Relaxed structures from a DFT study of Ti(CH3C(CH3)O) adsorbed on Al-terminated γ-TiAl(110)

They can include metastable forms and reference structures, such as a clean host or a free molecule. Learned potentials proposed many of the starting structures, and made any amorphous part.

A slab (Al48C3H6OTi37, net moment 0.2 μB), relaxed in rev-vdW-DF2 with the first 48 atoms held:
95
Lattice="12.1905 0 0 -4.0635 11.2331 0 0 0 25" pbc="T T F"
Al 0 1.404 6
Al 4.064 1.404 6
Al 8.127 1.404 6
Al 0 4.212 6
Al 4.064 4.212 6
Al 8.127 4.212 6
Al 0 7.021 6
Al 4.064 7.021 6
Al 8.127 7.021 6
Al 0 9.829 6
Al 4.064 9.829 6
Al 8.127 9.829 6
Ti 2.032 0 7.404
Ti 6.095 0 7.404
Ti 10.159 0 7.404
Ti 2.032 2.808 7.404
Ti 6.095 2.808 7.404
Ti 10.159 2.808 7.404
Ti -2.032 5.617 7.404
Ti 2.032 5.617 7.404
Ti 6.095 5.617 7.404
Ti -2.032 8.425 7.404
Ti 2.032 8.425 7.404
Ti 6.095 8.425 7.404
Al 0 1.404 8.808
Al 4.064 1.404 8.808
Al 8.127 1.404 8.808
Al 0 4.212 8.808
Al 4.064 4.212 8.808
Al 8.127 4.212 8.808
Al 0 7.021 8.808
Al 4.064 7.021 8.808
Al 8.127 7.021 8.808
Al 0 9.829 8.808
Al 4.064 9.829 8.808
Al 8.127 9.829 8.808
Ti 2.032 0 10.212
Ti 6.095 0 10.212
Ti 10.159 0 10.212
Ti 2.032 2.808 10.212
Ti 6.095 2.808 10.212
Ti 10.159 2.808 10.212
Ti -2.032 5.617 10.212
Ti 2.032 5.617 10.212
Ti 6.095 5.617 10.212
Ti -2.032 8.425 10.212
Ti 2.032 8.425 10.212
Ti 6.095 8.425 10.212
Al -0.008 1.384 11.639
Al 4.068 1.417 11.63
Al 8.134 1.411 11.645
Al -0.002 4.2 11.63
Al 4.069 4.216 11.642
Al 8.127 4.23 11.643
Al 0.016 7.005 11.611
Al 4.033 6.987 11.608
Al 0.017 9.844 11.607
Al 4.037 9.866 11.612
Al 8.138 7.028 11.651
Al 8.138 9.819 11.653
Ti 6.085 0.024 13.039
Ti 2.017 2.8 13.039
Ti 6.107 2.837 13.049
Ti -2.005 5.632 13.039
Ti 2.03 5.604 13.047
Ti -1.893 8.425 13.015
Ti 2.023 8.423 12.991
Ti 5.94 8.426 12.958
Ti -2.003 11.219 13.027
Ti 10.171 2.796 13.052
Ti 6.078 5.668 13.116
Ti 6.101 11.185 13.119
Al 0.016 1.387 14.367
Al 4.068 1.415 14.354
Al 8.123 1.419 14.365
Al 0.006 4.207 14.364
Al 4.054 4.194 14.364
Al 8.147 4.234 14.368
Al 0.036 7.012 14.366
Al 8.208 7.067 14.378
Al 0.034 9.844 14.353
Al 8.217 9.795 14.384
Al 3.926 6.953 14.528
Al 3.981 9.883 14.46
Ti 6.001 8.438 15.416
O 4.457 7.509 16.31
H 2.04 8.676 16.362
C 4.193 8.921 16.563
C 2.769 9.129 17.049
H 2.53 10.199 17.142
H 6.271 9.476 17.277
C 5.192 9.435 17.598
H 4.947 10.474 17.861
H 2.658 8.651 18.04
H 5.179 8.804 18.503

A slab (Al48C3H6OTi37), relaxed in rev-vdW-DF2 with the first 48 atoms held:
95
Lattice="12.1905 0 0 -4.0635 11.2331 0 0 0 25" pbc="T T F"
Al 0 1.404 6
Al 4.064 1.404 6
Al 8.127 1.404 6
Al 0 4.212 6
Al 4.064 4.212 6
Al 8.127 4.212 6
Al 0 7.021 6
Al 4.064 7.021 6
Al 8.127 7.021 6
Al 0 9.829 6
Al 4.064 9.829 6
Al 8.127 9.829 6
Ti 2.032 0 7.404
Ti 6.095 0 7.404
Ti 10.159 0 7.404
Ti 2.032 2.808 7.404
Ti 6.095 2.808 7.404
Ti 10.159 2.808 7.404
Ti -2.032 5.617 7.404
Ti 2.032 5.617 7.404
Ti 6.095 5.617 7.404
Ti -2.032 8.425 7.404
Ti 2.032 8.425 7.404
Ti 6.095 8.425 7.404
Al 0 1.404 8.808
Al 4.064 1.404 8.808
Al 8.127 1.404 8.808
Al 0 4.212 8.808
Al 4.064 4.212 8.808
Al 8.127 4.212 8.808
Al 0 7.021 8.808
Al 4.064 7.021 8.808
Al 8.127 7.021 8.808
Al 0 9.829 8.808
Al 4.064 9.829 8.808
Al 8.127 9.829 8.808
Ti 2.032 0 10.212
Ti 6.095 0 10.212
Ti 10.159 0 10.212
Ti 2.032 2.808 10.212
Ti 6.095 2.808 10.212
Ti 10.159 2.808 10.212
Ti -2.032 5.617 10.212
Ti 2.032 5.617 10.212
Ti 6.095 5.617 10.212
Ti -2.032 8.425 10.212
Ti 2.032 8.425 10.212
Ti 6.095 8.425 10.212
Al 0.002 1.419 11.639
Al 4.059 1.391 11.631
Al 8.132 1.407 11.638
Al 0.013 4.221 11.65
Al 4.072 4.203 11.616
Al 8.107 4.192 11.618
Al 4.078 7.041 11.622
Al 8.098 7.041 11.619
Al -0.009 9.808 11.643
Al 4.071 9.837 11.637
Al 8.129 9.835 11.632
Al 0.006 7.016 11.662
Ti 10.045 5.625 12.948
Ti 10.168 0.029 13.045
Ti 2.054 2.826 13.044
Ti 6.076 2.794 13.031
Ti 2.148 5.626 13.035
Ti 6.069 5.628 13.005
Ti -2.028 11.218 13.047
Ti 2.023 11.22 13.048
Ti 10.162 2.85 13.091
Ti -2.061 8.378 13.099
Ti 2.053 8.412 13.056
Ti 6.121 8.438 13.062
Al 0.02 1.425 14.369
Al 4.062 1.394 14.362
Al 8.11 1.405 14.36
Al 4.093 4.208 14.367
Al 8.043 4.191 14.36
Al 0.061 4.255 14.376
Al 0.064 7.003 14.406
Al 4.106 7.039 14.377
Al 0.003 9.806 14.369
Al 4.078 9.841 14.363
Al 8.119 9.856 14.351
Al 8.042 7.035 14.553
Ti 10.05 5.712 15.577
C 8.508 6.793 16.924
H 6.326 6.827 17.009
H -2.51 8.637 16.983
H 7.033 5.193 17.085
H 7.913 8.884 17.101
O 9.568 5.965 17.32
C 7.171 6.238 17.397
C 8.747 8.223 17.39
H 7.138 6.277 18.502
H 8.816 8.233 18.493

A slab (Al48C3H6OTi37, net moment 0.2 μB), relaxed in rev-vdW-DF2 with the first 48 atoms held:
95
Lattice="12.1905 0 0 -4.0635 11.2331 0 0 0 25" pbc="T T F"
Al 0 1.404 6
Al 4.064 1.404 6
Al 8.127 1.404 6
Al 0 4.212 6
Al 4.064 4.212 6
Al 8.127 4.212 6
Al 0 7.021 6
Al 4.064 7.021 6
Al 8.127 7.021 6
Al 0 9.829 6
Al 4.064 9.829 6
Al 8.127 9.829 6
Ti 2.032 0 7.404
Ti 6.095 0 7.404
Ti 10.159 0 7.404
Ti 2.032 2.808 7.404
Ti 6.095 2.808 7.404
Ti 10.159 2.808 7.404
Ti -2.032 5.617 7.404
Ti 2.032 5.617 7.404
Ti 6.095 5.617 7.404
Ti -2.032 8.425 7.404
Ti 2.032 8.425 7.404
Ti 6.095 8.425 7.404
Al 0 1.404 8.808
Al 4.064 1.404 8.808
Al 8.127 1.404 8.808
Al 0 4.212 8.808
Al 4.064 4.212 8.808
Al 8.127 4.212 8.808
Al 0 7.021 8.808
Al 4.064 7.021 8.808
Al 8.127 7.021 8.808
Al 0 9.829 8.808
Al 4.064 9.829 8.808
Al 8.127 9.829 8.808
Ti 2.032 0 10.212
Ti 6.095 0 10.212
Ti 10.159 0 10.212
Ti 2.032 2.808 10.212
Ti 6.095 2.808 10.212
Ti 10.159 2.808 10.212
Ti -2.032 5.617 10.212
Ti 2.032 5.617 10.212
Ti 6.095 5.617 10.212
Ti -2.032 8.425 10.212
Ti 2.032 8.425 10.212
Ti 6.095 8.425 10.212
Al -0.016 1.41 11.624
Al 4.068 1.393 11.65
Al 8.139 1.433 11.641
Al -0.002 4.219 11.627
Al 4.062 4.198 11.624
Al -0.003 7.037 11.641
Al 4.064 7.002 11.616
Al 8.133 7.021 11.642
Al 0.02 9.823 11.642
Al 4.07 9.838 11.611
Al 8.103 9.803 11.62
Al 8.134 4.205 11.653
Ti 6.184 0.022 13.034
Ti 10.131 0.026 13.033
Ti 2.011 2.786 13.02
Ti 2.041 5.605 13.024
Ti 6.087 5.593 13.045
Ti 2.09 8.429 13.011
Ti 6.035 8.406 13.006
Ti -2.094 11.212 12.954
Ti 6.034 2.781 13.093
Ti 10.249 2.797 13.103
Ti -2.028 5.627 13.053
Ti -2.022 8.463 13.127
Al 4.046 4.198 14.348
Al 7.986 9.78 14.324
Al 8.148 1.434 14.376
Al 0.015 4.243 14.355
Al 8.134 4.197 14.36
Al 0.042 7.029 14.358
Al 4.057 7.002 14.353
Al 8.102 7.013 14.357
Al 0.136 9.817 14.384
Al 4.076 9.832 14.367
Al 4.022 1.347 14.467
Al -0.009 1.391 14.605
Ti -2.046 10.987 15.522
H 2.049 3.466 16.345
O 0.741 1.061 16.371
C 2.04 1.372 16.869
C 2.28 2.813 17.2
H 3.331 2.978 17.482
H -1.503 10.559 17.594
C 2.402 0.384 17.959
H 1.644 3.126 18.05
H 3.351 0.665 18.432
H 1.606 0.296 18.72

A slab (Al48C3H6OTi37), relaxed in rev-vdW-DF2 with the first 48 atoms held:
95
Lattice="12.1905 0 0 -4.0635 11.2331 0 0 0 25" pbc="T T F"
Al 0 1.404 6
Al 4.064 1.404 6
Al 8.127 1.404 6
Al 0 4.212 6
Al 4.064 4.212 6
Al 8.127 4.212 6
Al 0 7.021 6
Al 4.064 7.021 6
Al 8.127 7.021 6
Al 0 9.829 6
Al 4.064 9.829 6
Al 8.127 9.829 6
Ti 2.032 0 7.404
Ti 6.095 0 7.404
Ti 10.159 0 7.404
Ti 2.032 2.808 7.404
Ti 6.095 2.808 7.404
Ti 10.159 2.808 7.404
Ti -2.032 5.617 7.404
Ti 2.032 5.617 7.404
Ti 6.095 5.617 7.404
Ti -2.032 8.425 7.404
Ti 2.032 8.425 7.404
Ti 6.095 8.425 7.404
Al 0 1.404 8.808
Al 4.064 1.404 8.808
Al 8.127 1.404 8.808
Al 0 4.212 8.808
Al 4.064 4.212 8.808
Al 8.127 4.212 8.808
Al 0 7.021 8.808
Al 4.064 7.021 8.808
Al 8.127 7.021 8.808
Al 0 9.829 8.808
Al 4.064 9.829 8.808
Al 8.127 9.829 8.808
Ti 2.032 0 10.212
Ti 6.095 0 10.212
Ti 10.159 0 10.212
Ti 2.032 2.808 10.212
Ti 6.095 2.808 10.212
Ti 10.159 2.808 10.212
Ti -2.032 5.617 10.212
Ti 2.032 5.617 10.212
Ti 6.095 5.617 10.212
Ti -2.032 8.425 10.212
Ti 2.032 8.425 10.212
Ti 6.095 8.425 10.212
Al -0.031 1.438 11.608
Al 8.145 1.422 11.611
Al 0.004 4.217 11.643
Al 4.056 4.187 11.641
Al 8.133 4.225 11.632
Al 0.002 7.036 11.64
Al 4.061 7.004 11.627
Al 8.133 7.024 11.644
Al 4.078 9.815 11.607
Al 8.1 9.791 11.611
Al 4.073 1.396 11.65
Al 0.015 9.838 11.652
Ti 6.234 0.003 13.014
Ti 10.149 0.002 12.989
Ti 6.126 2.791 13.04
Ti 10.161 2.828 13.046
Ti -2.018 5.646 13.048
Ti 2.043 5.592 13.046
Ti 6.08 5.603 13.046
Ti 2.063 8.436 13.024
Ti 6.073 8.405 13.04
Ti -2.187 11.231 12.954
Ti 2.005 2.755 13.116
Ti -2.015 8.474 13.119
Al 4.14 1.357 14.375
Al 8.168 1.416 14.366
Al -0.004 4.235 14.369
Al 4.069 4.179 14.368
Al 8.139 4.225 14.359
Al 0.032 7.032 14.365
Al 4.061 7.008 14.362
Al 8.119 7.014 14.359
Al 4.091 9.817 14.353
Al 0.095 9.862 14.386
Al -0.139 1.472 14.525
Al 8.043 9.774 14.456
Ti -2.127 11.217 15.412
O 0.392 0.913 16.304
H 6.101 10.983 16.353
C 8.252 10.734 16.558
C 6.827 10.531 17.042
H 6.587 9.462 17.139
H -1.862 10.182 17.277
C -2.942 10.221 17.596
H -3.186 9.183 17.859
H 6.716 11.013 18.032
H -2.958 10.854 18.499
